Relaxed surfaces of AlZnSbTe (R3m)

Miller indices refer to the conventional cell with roughly a = 4.3 Å, c = 21.0 Å. A slab's termination, or an adsorbate's site, needn't be the most stable one. Unless it was free, the lattice is the bulk crystal's, which may come from another functional.

A (11-20) slab (4 Al, 4 Sb, 4 Te and 4 Zn atoms), relaxed in r2SCAN:
16
Lattice="7.5272 0 0 -2.5121 7.1005 0 0 0 20.8028" pbc="T T F"
Sb 5.096 4.403 6.807
Te 2.447 0.916 7
Zn 2.851 3.448 7.689
Al -2.29 6.851 7.723
Zn 3.686 0.098 9.209
Al 6.121 3.669 9.152
Sb 6.154 0.992 9.397
Te 1.136 4.521 9.369
Te 2.392 0.97 11.434
Sb 4.898 4.542 11.406
Zn 2.43 3.649 11.594
Al 7.377 0.118 11.651
Al -1.033 3.3 13.079
Zn 1.595 6.998 13.114
Te 1.191 4.466 13.803
Sb 6.352 0.853 13.996

A (11-20) slab with CO added as an adsorbate (4 Al, 1 C, 1 O, 4 Sb, 4 Te and 4 Zn atoms), relaxed in r2SCAN with the first 8 atoms held:
18
Lattice="7.5272 0 0 -2.5121 7.1005 0 0 0 20.8028" pbc="T T F"
Sb 5.096 4.403 5.557
Te 2.447 0.916 5.75
Zn 2.851 3.448 6.439
Al -2.29 6.851 6.473
Al 6.121 3.669 7.902
Zn 3.686 0.098 7.959
Sb 6.154 0.992 8.147
Te 1.136 4.521 8.119
Sb 4.907 4.535 10.143
Te 2.386 0.973 10.187
Zn 2.436 3.656 10.337
Al 7.37 0.108 10.392
Zn 1.59 7.009 11.865
Al -1.112 3.396 11.99
Te 1.227 4.474 12.556
Sb 6.355 0.845 12.732
C 5.474 4.067 13.693
O 4.957 4.319 14.666

A (11-20) slab with CO added as an adsorbate (4 Al, 1 C, 1 O, 4 Sb, 4 Te and 4 Zn atoms), relaxed in r2SCAN with the first 8 atoms held:
18
Lattice="7.5272 0 0 -2.5121 7.1005 0 0 0 20.8028" pbc="T T F"
Sb 5.096 4.403 5.557
Te 2.447 0.916 5.75
Zn 2.851 3.448 6.439
Al -2.29 6.851 6.473
Al 6.121 3.669 7.902
Zn 3.686 0.098 7.959
Sb 6.154 0.992 8.147
Te 1.136 4.521 8.119
Te 2.399 0.959 10.179
Sb 4.906 4.539 10.166
Zn 2.436 3.643 10.326
Al 7.375 0.119 10.391
Al -1.024 3.295 11.841
Zn 1.412 7.09 12.112
Te 1.212 4.446 12.545
Sb 6.343 0.845 12.735
C 2.885 0.659 13.872
O 2.638 1.032 14.906
